Relaxed structures from a DFT study of the hcp Ru(0001) / R-3m CaSi2(11-20) junction

They can include metastable forms and reference structures, such as a clean host or a free molecule. Learned potentials proposed many of the starting structures, and made any amorphous part.

The stack (Ca33Ru160Si66), relaxed in r2SCAN under constraints:
259
Lattice="10.9338 0 0 -2.8138 18.5615 0 0 0 33" pbc="T T F"
Ru -0.007 1.55 6.5
Ru 2.726 1.55 6.5
Ru 5.459 1.55 6.5
Ru 8.193 1.55 6.5
Ru 1.349 3.871 6.5
Ru 4.083 3.871 6.5
Ru 6.816 3.871 6.5
Ru 9.55 3.871 6.5
Ru -0.028 6.191 6.5
Ru 2.706 6.191 6.5
Ru 5.439 6.191 6.5
Ru 8.173 6.191 6.5
Ru 1.329 8.511 6.5
Ru 4.063 8.511 6.5
Ru 6.796 8.511 6.5
Ru 9.529 8.511 6.5
Ru -0.048 10.831 6.5
Ru 2.686 10.831 6.5
Ru 5.419 10.831 6.5
Ru 8.153 10.831 6.5
Ru -1.424 13.151 6.5
Ru 1.309 13.151 6.5
Ru 4.042 13.151 6.5
Ru 6.776 13.151 6.5
Ru -0.068 15.472 6.5
Ru 2.666 15.472 6.5
Ru 5.399 15.472 6.5
Ru 8.133 15.472 6.5
Ru -1.445 17.792 6.5
Ru 1.289 17.792 6.5
Ru 4.022 17.792 6.5
Ru 6.756 17.792 6.5
Ru 1.357 2.317 8.63
Ru 4.091 2.317 8.63
Ru 6.824 2.317 8.63
Ru 9.558 2.317 8.63
Ru -0.019 4.637 8.63
Ru 2.714 4.637 8.63
Ru 5.448 4.637 8.63
Ru 8.181 4.637 8.63
Ru 1.337 6.957 8.63
Ru 4.071 6.957 8.63
Ru 6.804 6.957 8.63
Ru 9.538 6.957 8.63
Ru -0.039 9.277 8.63
Ru 2.694 9.277 8.63
Ru 5.427 9.277 8.63
Ru 8.161 9.277 8.63
Ru -1.416 11.597 8.63
Ru 1.317 11.597 8.63
Ru 4.051 11.597 8.63
Ru 6.784 11.597 8.63
Ru -0.06 13.917 8.63
Ru 2.674 13.917 8.63
Ru 5.407 13.917 8.63
Ru 8.141 13.917 8.63
Ru -1.436 16.238 8.63
Ru 1.297 16.238 8.63
Ru 4.031 16.238 8.63
Ru 6.764 16.238 8.63
Ru -2.813 18.558 8.63
Ru -0.08 18.558 8.63
Ru 2.654 18.558 8.63
Ru 5.387 18.558 8.63
Ru 6.804 3.863 10.741
Ru 9.556 3.864 10.734
Ru -0.012 6.191 10.748
Ru 8.185 6.193 10.718
Ru 6.794 8.523 10.721
Ru 9.552 8.52 10.747
Ru 5.42 10.831 10.732
Ru 8.16 10.841 10.736
Ru 6.771 13.161 10.75
Ru -0.001 1.542 10.774
Ru 2.713 1.548 10.769
Ru 5.451 1.548 10.766
Ru 8.193 1.54 10.758
Ru 1.357 3.86 10.766
Ru 4.069 3.865 10.753
Ru 2.711 6.192 10.763
Ru 5.424 6.19 10.753
Ru 1.33 8.52 10.772
Ru 4.054 8.512 10.762
Ru -0.039 10.83 10.779
Ru 2.68 10.835 10.771
Ru -1.423 13.16 10.753
Ru 1.314 13.153 10.759
Ru 4.04 13.161 10.756
Ru -0.067 15.486 10.764
Ru 2.66 15.479 10.762
Ru 5.402 15.483 10.774
Ru 8.128 15.481 10.764
Ru -1.448 17.793 10.764
Ru 1.285 17.799 10.78
Ru 4.023 17.797 10.758
Ru 6.762 17.79 10.778
Ru 8.158 4.659 12.815
Ru 6.827 6.974 12.789
Ru 9.552 6.959 12.821
Ru 8.179 9.272 12.825
Ru -1.395 11.594 12.846
Ru 4.08 11.593 12.849
Ru 6.774 11.588 12.847
Ru 2.725 0.01 12.944
Ru 5.456 0.006 12.906
Ru 10.925 -0.001 12.938
Ru 1.331 2.327 12.938
Ru 4.08 2.328 12.891
Ru 6.822 2.317 12.867
Ru 9.563 2.308 12.88
Ru 5.421 4.643 12.869
Ru 0.002 4.651 12.856
Ru 2.712 4.651 12.905
Ru 1.361 6.965 12.876
Ru 4.066 6.976 12.905
Ru -0.023 9.295 12.932
Ru 2.699 9.285 12.919
Ru 5.431 9.283 12.852
Ru 1.303 11.589 12.902
Ru -0.039 13.926 12.854
Ru 2.676 13.914 12.888
Ru 5.388 13.925 12.876
Ru 8.126 13.929 12.878
Ru -1.445 16.229 12.925
Ru 4.011 16.246 12.912
Ru 6.765 16.236 12.936
Ru 1.285 16.253 12.92
Ru 5.417 18.542 12.919
Ru 8.169 6.262 14.85
Ru 6.821 8.484 14.843
Ru 6.803 3.915 14.91
Ru 9.491 3.952 14.883
Ru 5.534 6.235 14.937
Ru -0.044 6.262 14.925
Ru 8.18 10.777 14.92
Ru -1.382 13.131 14.922
Ru 8.193 1.544 14.998
Ru 5.427 1.606 15.023
Ru 4.074 3.953 14.98
Ru 1.38 8.5 15.034
Ru 9.468 8.484 14.998
Ru 5.427 10.773 14.976
Ru 2.702 10.86 14.976
Ru 1.281 13.127 14.977
Ru 4.012 13.081 14.988
Ru 6.751 13.085 14.993
Ru -0.079 15.441 15.02
Ru 2.635 15.421 15.025
Ru -1.457 17.758 15.043
Ru 4.038 17.836 15.014
Ru 2.728 1.628 15.053
Ru 1.342 3.963 15.059
Ru 2.736 6.227 15.069
Ru 4.096 8.554 15.06
Ru 5.368 15.431 15.099
Ru 8.152 15.418 15.095
Ru -0.052 1.584 15.223
Ru 1.289 17.813 15.173
Ru 6.746 17.782 15.174
Ru -0.063 10.795 15.402
Si 6.859 2.449 16.761
Si 9.416 2.636 16.849
Si -0.261 4.782 16.764
Si 4.421 5.559 16.85
Si 6.925 11.384 16.824
Si 8.189 13.547 16.808
Si 5.367 13.696 16.84
Si 2.674 0.063 16.904
Si 5.568 0.09 16.914
Si 1.307 2.52 16.925
Si 9.216 9.969 16.927
Si 1.62 10.072 16.915
Si -0.155 12.658 16.906
Si 1.257 16.163 16.885
Si 3.967 16.314 16.862
Si 0.134 0.001 16.983
Si 2.921 7.759 17.028
Si 6.676 16.061 16.96
Ca 7.566 5.196 17.355
Ca 6.335 8.435 17.588
Ca 2.564 13.694 17.624
Ca 4.106 2.588 17.711
Ca -0.143 7.607 17.654
Ca 4.249 10.996 17.812
Ca -1.515 15.828 17.823
Ca 8.366 0.151 17.925
Ca 2.033 5.072 18.331
Si 6.472 3.029 19.316
Si 8.897 9.338 19.312
Si 0.28 13.165 19.301
Si 5.877 0.696 19.37
Si 8.43 6.987 19.435
Si 5.126 13.631 19.39
Si 6.877 15.285 19.42
Si 0.845 15.522 19.362
Si 10.751 0.867 19.486
Si 1.549 2.482 19.505
Ca 7.944 12.269 19.512
Ca 9.666 3.843 19.616
Si 2.35 7.537 19.655
Ca 5.216 5.959 19.826
Si 4.226 8.874 19.792
Ca 1.316 10.32 19.815
Ca 3.971 16.385 19.795
Ca -0.146 18.321 19.807
Si 7.255 3.819 21.443
Si 1.059 4.112 21.436
Ca -0.093 7.167 21.449
Si -1.092 10.086 21.403
Si -0.657 12.439 21.404
Ca 2.69 13.349 21.44
Ca 8.218 0.946 21.506
Ca 3.966 2.856 21.469
Si 2.756 5.833 21.453
Si 7.64 6.194 21.49
Ca 6.66 9.104 21.466
Si 3.831 10.451 21.539
Si 5.568 12.123 21.453
Ca -1.616 15.271 21.491
Si 1.706 16.2 21.496
Si 6.47 16.58 21.489
Si -2.676 18.171 21.53
Si 2.133 18.549 21.475
Si 5.976 0.746 23.461
Si 10.645 1.1 23.461
Si 1.481 2.773 23.461
Si 6.151 3.126 23.461
Ca 9.603 4.048 23.461
Ca 5.23 6.011 23.461
Si 8.683 6.933 23.461
Si 2.418 7.287 23.461
Si 4.188 8.96 23.461
Si 8.857 9.314 23.461
Ca 1.376 10.235 23.461
Ca 7.937 12.198 23.461
Si 0.456 13.12 23.461
Si 5.125 13.474 23.461
Si 6.895 15.147 23.461
Si 0.63 15.501 23.461
Ca 4.083 16.423 23.461
Ca -0.29 18.386 23.461
Si 4.797 0.033 25.397
Ca 8.25 0.955 25.397
Ca 3.877 2.918 25.397
Si 7.33 3.84 25.397
Si 1.065 4.193 25.397
Si 2.835 5.866 25.397
Si 7.504 6.22 25.397
Ca 0.023 7.142 25.397
Ca 6.583 9.105 25.397
Si -0.898 10.027 25.397
Si 3.772 10.38 25.397
Si 5.541 12.053 25.397
Si -0.723 12.407 25.397
Ca 2.729 13.329 25.397
Ca -1.644 15.292 25.397
Si 1.809 16.214 25.397
Si 6.478 16.568 25.397
Si -2.686 18.241 25.397

The stack (Ca33Ru160Si66), relaxed in r2SCAN under constraints:
259
Lattice="10.9338 0 0 -2.8138 18.5615 0 0 0 33" pbc="T T F"
Ru -0.007 1.55 6.5
Ru 2.726 1.55 6.5
Ru 5.459 1.55 6.5
Ru 8.193 1.55 6.5
Ru 1.349 3.871 6.5
Ru 4.083 3.871 6.5
Ru 6.816 3.871 6.5
Ru 9.55 3.871 6.5
Ru -0.028 6.191 6.5
Ru 2.706 6.191 6.5
Ru 5.439 6.191 6.5
Ru 8.173 6.191 6.5
Ru 1.329 8.511 6.5
Ru 4.063 8.511 6.5
Ru 6.796 8.511 6.5
Ru 9.529 8.511 6.5
Ru -0.048 10.831 6.5
Ru 2.686 10.831 6.5
Ru 5.419 10.831 6.5
Ru 8.153 10.831 6.5
Ru -1.424 13.151 6.5
Ru 1.309 13.151 6.5
Ru 4.042 13.151 6.5
Ru 6.776 13.151 6.5
Ru -0.068 15.472 6.5
Ru 2.666 15.472 6.5
Ru 5.399 15.472 6.5
Ru 8.133 15.472 6.5
Ru -1.445 17.792 6.5
Ru 1.289 17.792 6.5
Ru 4.022 17.792 6.5
Ru 6.756 17.792 6.5
Ru 1.357 2.317 8.63
Ru 4.091 2.317 8.63
Ru 6.824 2.317 8.63
Ru 9.558 2.317 8.63
Ru -0.019 4.637 8.63
Ru 2.714 4.637 8.63
Ru 5.448 4.637 8.63
Ru 8.181 4.637 8.63
Ru 1.337 6.957 8.63
Ru 4.071 6.957 8.63
Ru 6.804 6.957 8.63
Ru 9.538 6.957 8.63
Ru -0.039 9.277 8.63
Ru 2.694 9.277 8.63
Ru 5.427 9.277 8.63
Ru 8.161 9.277 8.63
Ru -1.416 11.597 8.63
Ru 1.317 11.597 8.63
Ru 4.051 11.597 8.63
Ru 6.784 11.597 8.63
Ru -0.06 13.917 8.63
Ru 2.674 13.917 8.63
Ru 5.407 13.917 8.63
Ru 8.141 13.917 8.63
Ru -1.436 16.238 8.63
Ru 1.297 16.238 8.63
Ru 4.031 16.238 8.63
Ru 6.764 16.238 8.63
Ru -2.813 18.558 8.63
Ru -0.08 18.558 8.63
Ru 2.654 18.558 8.63
Ru 5.387 18.558 8.63
Ru 4.073 3.861 10.749
Ru 9.548 3.864 10.736
Ru -0.023 6.186 10.747
Ru 2.71 6.189 10.727
Ru 5.42 6.185 10.748
Ru 8.18 6.186 10.721
Ru 1.323 8.517 10.742
Ru 6.791 8.524 10.723
Ru 9.543 8.52 10.747
Ru 5.424 10.836 10.737
Ru -0.006 1.543 10.772
Ru 2.717 1.548 10.768
Ru 5.457 1.547 10.764
Ru 8.187 1.545 10.764
Ru 1.352 3.857 10.764
Ru 6.801 3.865 10.753
Ru 4.057 8.507 10.756
Ru -0.041 10.835 10.767
Ru 2.685 10.837 10.766
Ru 8.161 10.846 10.761
Ru -1.421 13.158 10.754
Ru 1.318 13.154 10.759
Ru 4.044 13.165 10.753
Ru 6.775 13.161 10.756
Ru -0.057 15.474 10.769
Ru 2.664 15.473 10.766
Ru 5.399 15.475 10.786
Ru 8.125 15.477 10.761
Ru -1.446 17.796 10.751
Ru 1.289 17.798 10.778
Ru 4.022 17.793 10.762
Ru 6.757 17.795 10.767
Ru 8.147 4.655 12.839
Ru 1.353 6.953 12.845
Ru 6.806 6.965 12.795
Ru 9.541 6.965 12.83
Ru 5.419 9.29 12.846
Ru 8.173 9.264 12.827
Ru 4.089 11.606 12.849
Ru 2.727 0.006 12.926
Ru 5.461 0.003 12.91
Ru 10.925 0.005 12.927
Ru 1.328 2.313 12.921
Ru 4.092 2.31 12.899
Ru 6.812 2.326 12.893
Ru 9.557 2.306 12.888
Ru -0.015 4.641 12.853
Ru 5.405 4.642 12.882
Ru 2.71 4.655 12.883
Ru 4.051 6.97 12.907
Ru -0.052 9.301 12.903
Ru 2.69 9.263 12.863
Ru -1.382 11.613 12.893
Ru 1.309 11.598 12.907
Ru 6.773 11.604 12.878
Ru -0.052 13.902 12.885
Ru 2.677 13.906 12.926
Ru 5.397 13.916 12.916
Ru 8.143 13.922 12.881
Ru -1.433 16.235 12.881
Ru 1.298 16.25 12.907
Ru 4.022 16.233 12.916
Ru 6.757 16.239 12.91
Ru 5.407 18.552 12.914
Ru 8.155 6.285 14.844
Ru 6.811 8.497 14.829
Ru 9.497 3.939 14.898
Ru -0.044 6.248 14.923
Ru 1.282 8.476 14.93
Ru 2.761 10.797 14.921
Ru 8.192 10.772 14.926
Ru 2.717 1.6 15.047
Ru 8.185 1.551 15.02
Ru 1.351 3.937 15.016
Ru 4.013 3.88 14.974
Ru 6.778 3.958 15.012
Ru 2.687 6.208 15.003
Ru 5.493 6.277 14.966
Ru 9.495 8.496 15.035
Ru 5.445 10.802 14.984
Ru 1.316 13.129 15.026
Ru 4.042 13.086 15.028
Ru 6.848 13.128 15.01
Ru -1.406 13.185 15.003
Ru -0.088 15.435 14.97
Ru 2.642 15.426 15.035
Ru 8.15 15.456 14.972
Ru -1.462 17.736 15.003
Ru 4.051 17.821 15.01
Ru 5.433 1.589 15.057
Ru 4.105 8.558 15.083
Ru 6.745 17.79 15.087
Ru -0.052 10.784 15.175
Ru 5.409 15.432 15.167
Ru 1.29 17.799 15.169
Ru -0.058 1.533 15.273
Si 6.873 2.469 16.813
Si -0.124 4.736 16.754
Si 5.161 4.816 16.803
Si 2.487 9.157 16.826
Si 1.653 11.478 16.836
Si 6.948 11.49 16.779
Si 5.599 0.021 16.902
Si 1.327 2.489 16.911
Si 9.463 2.618 16.866
Si 4.04 7.016 16.877
Si 5.484 13.672 16.866
Si 1.186 16.132 16.859
Si 6.834 16.102 16.942
Si 3.985 16.301 16.871
Si -0.187 18.546 16.873
Si 9.284 10.098 17.004
Si -2.663 18.389 17.009
Si -0.664 12.28 17.093
Ca 7.983 5.22 17.353
Ca -0.005 7.563 17.642
Ca 6.622 8.588 17.601
Ca -1.512 15.062 17.612
Ca 4.074 2.303 17.793
Ca 2.659 13.889 17.79
Ca 8.405 0.139 17.908
Ca 4.37 11.132 17.975
Ca 2.334 4.992 18.109
Si 6.485 2.931 19.284
Si 9.089 9.265 19.349
Si 5.94 0.598 19.395
Si 0.262 13.128 19.353
Si 5.193 13.642 19.448
Si 6.947 15.261 19.376
Si 0.742 15.496 19.351
Si 10.763 0.862 19.497
Si 1.586 2.464 19.5
Si 8.522 6.969 19.473
Ca 8.022 12.146 19.473
Ca 9.754 3.813 19.644
Ca 1.377 10.223 19.61
Ca 5.302 5.952 19.683
Si 2.432 7.373 19.732
Si 4.253 8.809 19.706
Ca 4.04 16.354 19.828
Ca -0.22 18.215 19.758
Si 7.289 3.758 21.398
Si 1.137 4.077 21.44
Ca -0.017 7.107 21.448
Ca 6.714 9.041 21.427
Si -0.986 10.036 21.421
Si 5.617 12.06 21.406
Si -0.614 12.384 21.429
Ca -1.582 15.208 21.444
Si 1.704 16.144 21.449
Ca 8.259 0.891 21.495
Ca 4.014 2.802 21.455
Si 2.86 5.76 21.472
Si 7.676 6.127 21.47
Si 3.854 10.384 21.473
Ca 2.718 13.278 21.457
Si 6.544 16.523 21.465
Si -2.639 18.14 21.524
Si 2.13 18.488 21.452
Si 6.016 0.685 23.437
Si 10.685 1.039 23.437
Si 1.521 2.712 23.437
Si 6.19 3.066 23.437
Ca 9.643 3.987 23.437
Ca 5.27 5.95 23.437
Si 8.723 6.872 23.437
Si 2.458 7.226 23.437
Si 4.228 8.899 23.437
Si 8.897 9.253 23.437
Ca 1.416 10.175 23.437
Ca 7.977 12.138 23.437
Si 0.496 13.059 23.437
Si 5.165 13.413 23.437
Si 6.935 15.086 23.437
Si 0.67 15.44 23.437
Ca 4.123 16.362 23.437
Ca -0.25 18.325 23.437
Ca 8.29 0.894 25.372
Ca 3.917 2.857 25.372
Si 7.369 3.779 25.372
Si 1.105 4.132 25.372
Si 2.875 5.805 25.372
Si 7.544 6.159 25.372
Ca 0.063 7.081 25.372
Ca 6.623 9.044 25.372
Si -0.858 9.966 25.372
Si 3.812 10.32 25.372
Si 5.581 11.993 25.372
Si -0.683 12.346 25.372
Ca 2.769 13.268 25.372
Ca -1.604 15.231 25.372
Si 1.849 16.153 25.372
Si 6.518 16.507 25.372
Si -2.646 18.18 25.372
Si 2.023 18.533 25.372

The stack (Ca33Ru160Si66), relaxed in r2SCAN under constraints:
259
Lattice="10.9338 0 0 -2.8138 18.5615 0 0 0 33" pbc="T T F"
Ru -0.007 1.55 6.5
Ru 2.726 1.55 6.5
Ru 5.459 1.55 6.5
Ru 8.193 1.55 6.5
Ru 1.349 3.871 6.5
Ru 4.083 3.871 6.5
Ru 6.816 3.871 6.5
Ru 9.55 3.871 6.5
Ru -0.028 6.191 6.5
Ru 2.706 6.191 6.5
Ru 5.439 6.191 6.5
Ru 8.173 6.191 6.5
Ru 1.329 8.511 6.5
Ru 4.063 8.511 6.5
Ru 6.796 8.511 6.5
Ru 9.529 8.511 6.5
Ru -0.048 10.831 6.5
Ru 2.686 10.831 6.5
Ru 5.419 10.831 6.5
Ru 8.153 10.831 6.5
Ru -1.424 13.151 6.5
Ru 1.309 13.151 6.5
Ru 4.042 13.151 6.5
Ru 6.776 13.151 6.5
Ru -0.068 15.472 6.5
Ru 2.666 15.472 6.5
Ru 5.399 15.472 6.5
Ru 8.133 15.472 6.5
Ru -1.445 17.792 6.5
Ru 1.289 17.792 6.5
Ru 4.022 17.792 6.5
Ru 6.756 17.792 6.5
Ru 1.357 2.317 8.63
Ru 4.091 2.317 8.63
Ru 6.824 2.317 8.63
Ru 9.558 2.317 8.63
Ru -0.019 4.637 8.63
Ru 2.714 4.637 8.63
Ru 5.448 4.637 8.63
Ru 8.181 4.637 8.63
Ru 1.337 6.957 8.63
Ru 4.071 6.957 8.63
Ru 6.804 6.957 8.63
Ru 9.538 6.957 8.63
Ru -0.039 9.277 8.63
Ru 2.694 9.277 8.63
Ru 5.427 9.277 8.63
Ru 8.161 9.277 8.63
Ru -1.416 11.597 8.63
Ru 1.317 11.597 8.63
Ru 4.051 11.597 8.63
Ru 6.784 11.597 8.63
Ru -0.06 13.917 8.63
Ru 2.674 13.917 8.63
Ru 5.407 13.917 8.63
Ru 8.141 13.917 8.63
Ru -1.436 16.238 8.63
Ru 1.297 16.238 8.63
Ru 4.031 16.238 8.63
Ru 6.764 16.238 8.63
Ru -2.813 18.558 8.63
Ru -0.08 18.558 8.63
Ru 2.654 18.558 8.63
Ru 5.387 18.558 8.63
Ru 1.318 8.502 10.741
Ru 4.07 8.503 10.734
Ru 2.699 10.832 10.717
Ru 5.436 10.831 10.747
Ru 1.308 13.162 10.721
Ru 4.066 13.159 10.746
Ru -0.066 15.47 10.732
Ru 2.674 15.48 10.735
Ru 1.285 17.8 10.749
Ru -0.012 1.557 10.762
Ru 2.73 1.561 10.773
Ru 5.456 1.558 10.764
Ru 8.194 1.564 10.764
Ru 1.35 3.875 10.757
Ru 4.09 3.868 10.778
Ru 6.814 3.871 10.764
Ru 9.546 3.876 10.779
Ru -0.035 6.188 10.766
Ru 2.707 6.179 10.757
Ru 5.446 6.182 10.773
Ru 8.161 6.188 10.769
Ru 6.805 8.499 10.765
Ru 9.517 8.504 10.753
Ru -0.062 10.83 10.752
Ru 8.159 10.831 10.762
Ru -1.432 13.151 10.761
Ru 6.778 13.159 10.771
Ru 5.409 15.469 10.779
Ru 8.128 15.474 10.77
Ru -1.446 17.8 10.755
Ru 4.024 17.799 10.752
Ru 6.762 17.792 10.758
Ru 2.673 9.297 12.814
Ru 1.342 11.612 12.788
Ru 4.067 11.598 12.819
Ru -0.054 13.922 12.85
Ru 2.695 13.91 12.823
Ru -1.404 16.231 12.847
Ru 1.289 16.227 12.846
Ru 4.054 16.232 12.845
Ru 2.718 0.001 12.875
Ru 5.455 0.006 12.877
Ru 8.224 0.003 12.853
Ru 1.34 2.323 12.911
Ru 4.094 2.313 12.935
Ru 6.817 2.305 12.923
Ru 9.548 2.329 12.919
Ru -0.028 4.644 12.905
Ru 2.745 4.619 12.918
Ru 5.44 4.638 12.937
Ru 8.173 4.649 12.943
Ru 4.078 6.946 12.88
Ru 1.337 6.955 12.866
Ru 6.78 6.965 12.937
Ru 9.529 6.966 12.891
Ru -0.065 9.281 12.868
Ru 5.45 9.29 12.855
Ru 8.161 9.289 12.903
Ru -1.419 11.614 12.905
Ru 6.81 11.603 12.874
Ru 5.425 13.933 12.931
Ru 8.148 13.923 12.917
Ru 6.752 16.228 12.901
Ru -2.809 18.552 12.887
Ru 2.685 10.9 14.848
Ru 1.336 13.121 14.84
Ru 1.318 8.554 14.908
Ru 4.006 8.59 14.882
Ru 0.049 10.874 14.937
Ru 5.406 10.899 14.922
Ru 2.696 15.413 14.918
Ru 4.068 17.767 14.92
Ru -0.036 1.496 15.025
Ru 8.184 1.517 15.018
Ru 6.806 3.833 15.043
Ru 1.368 3.911 15.013
Ru -0.058 6.243 15.024
Ru 2.707 6.181 14.997
Ru 9.523 8.59 14.979
Ru 3.983 13.121 14.997
Ru 6.83 13.138 15.03
Ru -0.056 15.41 14.974
Ru 8.152 15.499 14.975
Ru -1.473 17.718 14.985
Ru 1.267 17.722 14.994
Ru 6.73 17.765 14.975
Ru 2.698 1.507 15.095
Ru 5.482 1.494 15.096
Ru 8.178 6.265 15.053
Ru 6.792 8.601 15.057
Ru 8.187 10.865 15.069
Ru -1.388 13.192 15.059
Ru 4.074 3.857 15.169
Ru 9.552 3.887 15.165
Ru 5.398 6.222 15.223
Ru 5.388 15.432 15.396
Si 1.373 7.089 16.758
Si 3.932 7.272 16.846
Si 5.191 9.417 16.761
Si -1.06 10.186 16.847
Si 1.444 16.023 16.822
Si 2.71 18.186 16.807
Si -0.12 18.333 16.837
Si 9.52 2.24 16.884
Si 1.3 2.386 16.86
Si 0.077 4.721 16.911
Si 8.124 4.695 16.9
Si 6.755 7.158 16.923
Si 3.736 14.611 16.926
Si 7.07 14.706 16.911
Si 5.291 17.291 16.905
Si 4.002 2.139 16.959
Si 5.577 4.635 16.978
Si 8.373 12.394 17.027
Ca 2.093 9.83 17.35
Ca 5.311 12.241 17.648
Ca 0.867 13.072 17.585
Ca 8.015 18.325 17.618
Ca 9.556 7.22 17.707
Ca 6.746 1.915 17.819
Ca -1.233 15.625 17.802
Ca 2.877 4.79 17.919
Ca 7.487 9.704 18.329
Si 0.995 7.65 19.306
Si 3.421 13.967 19.305
Si 5.735 17.793 19.295
Si 4.211 1.349 19.412
Si 9.111 1.588 19.354
Si 0.391 5.32 19.363
Si 2.955 11.616 19.427
Si -0.355 18.258 19.381
Si 5.272 5.493 19.474
Si 7.002 7.109 19.499
Ca 2.466 16.897 19.507
Ca 4.188 8.471 19.609
Si 7.804 12.166 19.648
Ca 1.307 2.451 19.787
Ca 8.123 4.386 19.801
Ca -0.261 10.587 19.816
Si -1.253 13.499 19.782
Ca 6.771 14.95 19.808
Si 1.779 8.447 21.43
Si 6.516 8.74 21.425
Si 8.213 10.462 21.445
Ca 5.363 11.796 21.439
Si 4.367 14.715 21.392
Si 0.091 16.752 21.444
Si 4.799 17.068 21.397
Ca 8.146 17.976 21.429
Ca 6.654 1.337 21.481
Si 9.98 2.263 21.484
Si 3.805 2.646 21.477
Si 5.592 4.237 21.522
Si -0.531 4.612 21.468
Ca 2.739 5.574 21.494
Ca 9.423 7.481 21.458
Si 2.164 10.82 21.48
Ca 1.183 13.73 21.456
Si -1.646 15.08 21.526
Si 4.231 1.216 23.449
Si 8.901 1.57 23.449
Ca 1.42 2.491 23.449
Ca 7.98 4.454 23.449
Si 0.499 5.376 23.449
Si 5.168 5.73 23.449
Si 6.938 7.403 23.449
Si 0.674 7.757 23.449
Ca 4.126 8.679 23.449
Ca -0.247 10.642 23.449
Si 3.206 11.563 23.449
Si 7.875 11.917 23.449
Si -1.289 13.59 23.449
Si 3.38 13.944 23.449
Ca 6.833 14.866 23.449
Ca 2.46 16.829 23.449
Si 5.913 17.751 23.449
Si -0.352 18.104 23.449
Ca 6.627 1.361 25.384
Si 10.08 2.283 25.384
Si 3.815 2.636 25.384
Si 5.585 4.309 25.384
Si -0.68 4.663 25.384
Ca 2.773 5.585 25.384
Ca 9.334 7.548 25.384
Si 1.853 8.47 25.384
Si 6.522 8.824 25.384
Si 8.291 10.497 25.384
Si 2.027 10.85 25.384
Ca 5.48 11.772 25.384
Ca 1.106 13.735 25.384
Si 4.559 14.657 25.384
Si -1.705 15.011 25.384
Si 0.064 16.684 25.384
Si 4.734 17.037 25.384
Ca 8.186 17.959 25.384
